Relaxed structures: Fm-3m Pd(110) on Ia-3 Gd2O3(110)

8 cells of Pd(110) on 1 of Gd2O3(110), with [1-12] along [1-1-1]; the film is strained by −2.8% and −2.8% in the plane and +3.8% along its normal. The learned potential PET-MAD placed the film on the substrate, for up to three pairs of terminations. DFT then relaxed up to 6 Å on each side of the interface, with the rest of the substrate held and the rest of the film rigid, and the same atoms of each slab alone.

The interface (Gd40O60Pd72), relaxed in r2SCAN+rVV10:
172
Lattice="9.281 0 0 -3.0936 8.7502 0 0 0 44.8" pbc="T T F"
O 3.855 2.333 7.332
O 0.876 4.303 7.267
Gd 4.344 0.209 7.466
O 6.716 5.975 7.498
O 2.48 7.079 7.546
Gd 1.564 2.264 7.641
Gd 4.66 6.597 7.656
O -0.645 2.017 7.838
Gd -1.237 4.229 7.802
O 2.286 0.023 7.867
Gd 1.751 5.41 8.96
O 5.322 0.85 9.249
O 4.087 5.288 9.237
O 5.312 7.934 9.174
Gd 4.469 3.035 9.341
Gd -1.749 7.345 9.25
O 2.132 3.162 9.541
O 6.683 3.417 9.472
O -0.466 5.474 9.485
Gd 7.563 1.28 9.572
O -0.739 8.64 10.885
O 2.097 6.539 10.965
Gd 4.433 6.73 11.01
O -0.471 2.337 11.142
Gd 4.632 0 11.235
Gd -1.538 4.38 11.224
O 6.663 6.421 11.284
Gd 1.75 2.035 11.45
O 6.93 0.077 11.542
O 4.095 2.215 11.459
Gd -1.353 7.519 12.824
O 6.676 3.268 12.895
O 4.104 5.64 12.908
O -0.489 5.319 12.99
Gd 7.928 1.368 13.061
O 2.084 3.5 13.133
Gd 1.741 5.743 13.061
O 0.856 0.821 13.227
O 0.856 7.937 13.215
Gd 4.447 3.418 13.299
O 3.95 8.743 14.636
Gd 7.54 4.512 14.718
O -2.355 6.801 14.731
O 3.833 1.873 14.861
Gd 1.547 2.188 14.956
Gd 4.641 6.563 14.956
O -0.739 2.502 15.05
O 2.355 6.324 15.181
Gd 1.741 8.613 15.193
O 5.331 4.383 15.275
Gd 7.928 0.957 16.613
O 2.238 3.554 16.684
O -0.856 5.189 16.697
O 1.01 0.875 16.779
Gd 4.447 3.007 16.85
Gd -1.741 7.382 16.85
O 0.489 7.807 16.922
O 5.699 1.107 17.016
O 5.177 7.485 17.003
Gd 1.353 5.606 17.088
O 5.448 4.3 18.425
O 8.271 2.14 18.52
Gd 1.353 2.325 18.507
Gd 4.641 0 18.745
Gd -1.547 4.375 18.745
O 2.605 6.7 18.65
O 3.582 2.05 18.839
Gd 4.835 6.426 18.982
O -2.083 6.61 18.97
O 0.739 4.45 19.064
Gd 4.844 3.142 20.397
O 1.008 1.254 20.468
O 0.486 7.648 20.478
O 5.701 0.936 20.566
Gd 7.923 1.361 20.617
Gd 1.754 5.75 20.631
O 5.176 7.872 20.707
O 7.052 3.573 20.782
O 3.953 5.189 20.792
Gd -1.752 7.796 20.855
O 0.895 4.387 22.235
Gd 4.459 0.117 22.305
O 3.841 2.398 22.286
Gd 1.554 2.198 22.498
O 6.928 6.293 22.452
Gd 4.623 6.534 22.564
O 2.357 6.869 22.61
O 8.563 1.967 22.71
Gd -1.351 4.265 22.761
O 2.241 0.023 22.862
O 5.419 0.82 24.227
O 4.048 5.145 24.216
Gd 1.731 5.341 24.173
O 5.354 7.948 24.177
O 6.66 3.363 24.315
Gd -1.74 7.455 24.349
Gd 4.422 2.955 24.396
O -0.48 5.624 24.407
Gd 7.571 1.22 24.537
O 2.076 3.101 24.468
Pd 3.831 5.412 26.331
Pd 5.309 7.6 26.313
Pd 0.693 1.04 26.398
Pd 5.28 0.979 26.392
Pd 6.851 3.309 26.422
Pd -0.816 5.401 26.441
Pd 0.696 7.588 26.38
Pd 2.201 3.2 26.499
Pd 7.644 1.044 27.742
Pd -1.637 7.617 27.739
Pd 3.005 1.008 27.792
Pd -0.102 3.21 27.806
Pd 4.554 3.214 27.782
Pd 1.488 5.425 27.772
Pd 6.097 5.454 27.79
Pd 3.022 7.581 27.763
Pd 0.682 1.038 29.221
Pd 5.341 1.028 29.162
Pd 2.241 3.22 29.179
Pd 6.866 3.233 29.165
Pd -0.86 5.422 29.164
Pd 3.791 5.406 29.16
Pd 0.692 7.592 29.21
Pd 5.326 7.618 29.153
Pd 3.017 1.037 30.618
Pd 7.641 1.042 30.616
Pd -0.092 3.235 30.619
Pd 4.559 3.223 30.618
Pd 1.465 5.408 30.613
Pd 6.098 5.419 30.613
Pd -1.638 7.598 30.611
Pd 3.018 7.595 30.611
Pd 0.688 1.038 32.044
Pd 5.329 1.038 32.044
Pd 2.235 3.225 32.044
Pd 6.875 3.225 32.044
Pd -0.859 5.413 32.044
Pd 3.782 5.413 32.044
Pd 0.688 7.6 32.044
Pd 5.329 7.6 32.044
Pd 3.009 1.037 33.448
Pd 7.649 1.037 33.448
Pd -0.085 3.225 33.448
Pd 4.555 3.225 33.448
Pd 1.462 5.412 33.448
Pd 6.102 5.412 33.448
Pd -1.632 7.6 33.448
Pd 3.009 7.6 33.448
Pd 0.69 1.04 34.877
Pd 5.331 1.04 34.877
Pd 2.237 3.228 34.877
Pd 6.877 3.228 34.877
Pd -0.857 5.415 34.877
Pd 3.784 5.415 34.877
Pd 0.69 7.603 34.877
Pd 5.331 7.603 34.877
Pd 3.011 1.038 36.327
Pd 7.652 1.038 36.327
Pd -0.083 3.226 36.327
Pd 4.558 3.226 36.327
Pd 1.464 5.413 36.327
Pd 6.105 5.413 36.327
Pd -1.629 7.601 36.327
Pd 3.011 7.601 36.327
Pd 0.691 1.036 37.681
Pd 5.332 1.036 37.681
Pd 2.238 3.223 37.681
Pd 6.879 3.223 37.681
Pd -0.856 5.411 37.681
Pd 3.785 5.411 37.681
Pd 0.691 7.598 37.681
Pd 5.332 7.598 37.681

The strained slab of Fm-3m Pd(110) alone (Pd72), relaxed in r2SCAN+rVV10:
72
Lattice="9.281 0 0 -3.0936 8.7502 0 0 0 25.6" pbc="T T F"
Pd 0.696 1.04 7.16
Pd 5.336 1.04 7.16
Pd 2.243 3.227 7.16
Pd 6.883 3.227 7.16
Pd -0.851 5.415 7.16
Pd 3.789 5.415 7.16
Pd 0.696 7.602 7.16
Pd 5.336 7.602 7.16
Pd 3.014 1.04 8.515
Pd 7.655 1.04 8.515
Pd -0.079 3.228 8.515
Pd 4.561 3.228 8.515
Pd 1.468 5.415 8.515
Pd 6.108 5.415 8.515
Pd -1.626 7.603 8.515
Pd 3.014 7.603 8.515
Pd 0.693 1.041 9.964
Pd 5.333 1.041 9.964
Pd 2.24 3.228 9.964
Pd 6.88 3.228 9.964
Pd -0.854 5.416 9.964
Pd 3.786 5.416 9.964
Pd 0.693 7.604 9.964
Pd 5.333 7.604 9.964
Pd 3.013 1.04 11.391
Pd 7.653 1.04 11.391
Pd -0.081 3.228 11.391
Pd 4.56 3.228 11.391
Pd 1.466 5.416 11.391
Pd 6.107 5.416 11.391
Pd -1.627 7.603 11.391
Pd 3.013 7.603 11.391
Pd 0.693 1.041 12.803
Pd 5.333 1.041 12.803
Pd 2.24 3.228 12.803
Pd 6.88 3.228 12.803
Pd -0.854 5.416 12.803
Pd 3.787 5.416 12.803
Pd 0.693 7.603 12.803
Pd 5.333 7.603 12.803
Pd 3.013 1.04 14.207
Pd 7.654 1.04 14.207
Pd -0.08 3.228 14.207
Pd 4.56 3.228 14.207
Pd 1.467 5.415 14.207
Pd 6.107 5.415 14.207
Pd -1.627 7.603 14.207
Pd 3.013 7.603 14.207
Pd 0.695 1.043 15.636
Pd 5.335 1.043 15.636
Pd 2.242 3.231 15.636
Pd 6.882 3.231 15.636
Pd -0.852 5.418 15.636
Pd 3.789 5.418 15.636
Pd 0.695 7.606 15.636
Pd 5.335 7.606 15.636
Pd 3.016 1.041 17.086
Pd 7.656 1.041 17.086
Pd -0.078 3.229 17.086
Pd 4.563 3.229 17.086
Pd 1.469 5.416 17.086
Pd 6.11 5.416 17.086
Pd -1.625 7.604 17.086
Pd 3.016 7.604 17.086
Pd 0.696 1.039 18.44
Pd 5.337 1.039 18.44
Pd 2.243 3.226 18.44
Pd 6.883 3.226 18.44
Pd -0.851 5.414 18.44
Pd 3.79 5.414 18.44
Pd 0.696 7.601 18.44
Pd 5.337 7.601 18.44

The interface (Gd40O60Pd72), relaxed in r2SCAN+rVV10:
172
Lattice="9.281 0 0 -3.0936 8.7502 0 0 0 43.2" pbc="T T F"
O 5.227 0.868 6.52
Gd 1.771 5.185 6.592
O 3.972 5.198 6.638
O 5.501 8.121 6.559
Gd 4.447 2.975 6.787
O -0.416 5.6 6.75
Gd -1.784 7.336 6.79
Gd 7.387 1.198 6.942
O 2.098 3.131 6.864
O 6.569 3.303 6.926
Gd 4.451 6.703 8.139
O -0.764 8.646 8.119
O 2.084 6.516 8.261
O -0.491 2.303 8.412
Gd -1.507 4.33 8.376
Gd 1.518 8.736 8.44
O 6.686 6.398 8.547
Gd 1.705 2.024 8.72
O 6.862 0.111 8.785
O 4.056 2.179 8.787
Gd -1.333 7.495 10.142
O 6.68 3.291 10.183
O 4.108 5.671 10.161
Gd 7.919 1.392 10.349
O -0.475 5.331 10.272
O 2.074 3.516 10.42
Gd 1.743 5.739 10.358
O 0.865 0.794 10.521
O 0.834 7.917 10.505
Gd 4.456 3.443 10.579
O 3.95 8.743 11.869
Gd 7.54 4.512 11.951
O -2.355 6.801 11.963
O 3.833 1.873 12.094
Gd 1.547 2.188 12.188
Gd 4.641 6.563 12.188
O -0.739 2.502 12.283
O 2.355 6.324 12.413
Gd 1.741 8.613 12.426
O 5.331 4.383 12.508
Gd 7.928 0.957 13.845
O 2.238 3.554 13.917
O -0.856 5.189 13.93
O 1.01 0.875 14.011
Gd 4.447 3.007 14.083
Gd -1.741 7.382 14.083
O 5.699 1.107 14.249
O 5.177 7.485 14.236
O 0.489 7.807 14.155
Gd 1.353 5.606 14.32
Gd 1.353 2.325 15.74
O 5.448 4.3 15.658
O 8.271 2.14 15.752
O 2.605 6.7 15.883
Gd 4.641 0 15.977
Gd -1.547 4.375 15.977
O 3.582 2.05 16.072
Gd 4.835 6.426 16.215
O -2.083 6.61 16.202
O 0.739 4.45 16.297
Gd 4.835 3.144 17.634
O 1.01 1.265 17.718
O 0.489 7.643 17.706
O 5.699 0.943 17.8
Gd 7.928 1.368 17.872
Gd 1.741 5.743 17.872
O 5.177 7.875 17.944
O 7.043 3.562 18.025
O 3.95 5.196 18.038
Gd -1.741 7.794 18.109
O 0.852 4.376 19.445
Gd 4.43 0.139 19.52
O 3.83 2.426 19.523
Gd 1.548 2.188 19.748
O 6.933 6.254 19.688
Gd 4.644 6.564 19.756
O 2.357 6.889 19.85
O 8.545 1.948 19.977
Gd -1.342 4.242 19.989
O 2.224 0.006 20.097
Gd 1.751 5.353 21.428
O 5.286 0.823 21.504
O 5.316 7.888 21.518
Gd 4.468 3.045 21.634
O 4.088 5.263 21.558
O 6.714 3.431 21.748
Gd -1.744 7.381 21.712
O 2.102 3.132 21.763
O -0.483 5.464 21.835
Gd 7.525 1.204 21.874
O 2.3 0.032 23.227
O -0.456 2.285 23.32
O 2.09 6.585 23.265
Gd 4.441 6.684 23.297
Gd 4.617 0.021 23.52
Gd -1.466 4.346 23.485
O 6.615 6.236 23.476
O 6.88 0.049 23.696
Gd 1.741 2.13 23.683
O 4.073 2.287 23.661
Pd 2.243 6.374 25.405
Pd 8.459 2.055 25.459
Pd 0.731 4.243 25.549
Pd 5.354 4.237 25.479
Pd 6.869 6.438 25.529
Pd -0.821 8.556 25.451
Pd 3.886 2.064 25.701
Pd 3.834 8.631 25.699
Pd 1.496 2.046 26.904
Pd 7.682 4.237 26.879
Pd 3.021 4.25 26.917
Pd -0.058 6.405 26.892
Pd 4.57 6.391 26.896
Pd 1.489 8.57 26.923
Pd 6.164 8.614 26.928
Pd 6.174 2.073 26.965
Pd 3.818 2.041 28.349
Pd 8.472 2.041 28.303
Pd 5.357 4.236 28.334
Pd 2.261 6.419 28.292
Pd 6.907 6.415 28.303
Pd -0.814 8.603 28.284
Pd 3.825 8.598 28.332
Pd 0.711 4.229 28.363
Pd 1.497 2.035 29.76
Pd 6.146 2.04 29.768
Pd 3.039 4.239 29.759
Pd 7.68 4.229 29.752
Pd -0.053 6.425 29.75
Pd 4.589 6.418 29.755
Pd 1.499 8.598 29.761
Pd 6.149 8.601 29.756
Pd 3.818 2.042 31.187
Pd 8.459 2.042 31.187
Pd 0.725 4.229 31.187
Pd 5.365 4.229 31.187
Pd 2.271 6.417 31.187
Pd 6.912 6.417 31.187
Pd -0.822 8.604 31.187
Pd 3.818 8.604 31.187
Pd 1.498 2.041 32.591
Pd 6.139 2.041 32.591
Pd 3.045 4.229 32.591
Pd 7.685 4.229 32.591
Pd -0.049 6.416 32.591
Pd 4.592 6.416 32.591
Pd 1.498 8.604 32.591
Pd 6.139 8.604 32.591
Pd 3.82 2.044 34.02
Pd 8.461 2.044 34.02
Pd 0.727 4.231 34.02
Pd 5.367 4.231 34.02
Pd 2.273 6.419 34.02
Pd 6.914 6.419 34.02
Pd -0.82 8.607 34.02
Pd 3.82 8.607 34.02
Pd 1.501 2.042 35.47
Pd 6.141 2.042 35.47
Pd 3.047 4.229 35.47
Pd 7.688 4.229 35.47
Pd -0.046 6.417 35.47
Pd 4.594 6.417 35.47
Pd 1.501 8.604 35.47
Pd 6.141 8.604 35.47
Pd 3.821 2.039 36.824
Pd 8.462 2.039 36.824
Pd 0.728 4.227 36.824
Pd 5.368 4.227 36.824
Pd 2.275 6.415 36.824
Pd 6.915 6.415 36.824
Pd -0.819 8.602 36.824
Pd 3.821 8.602 36.824
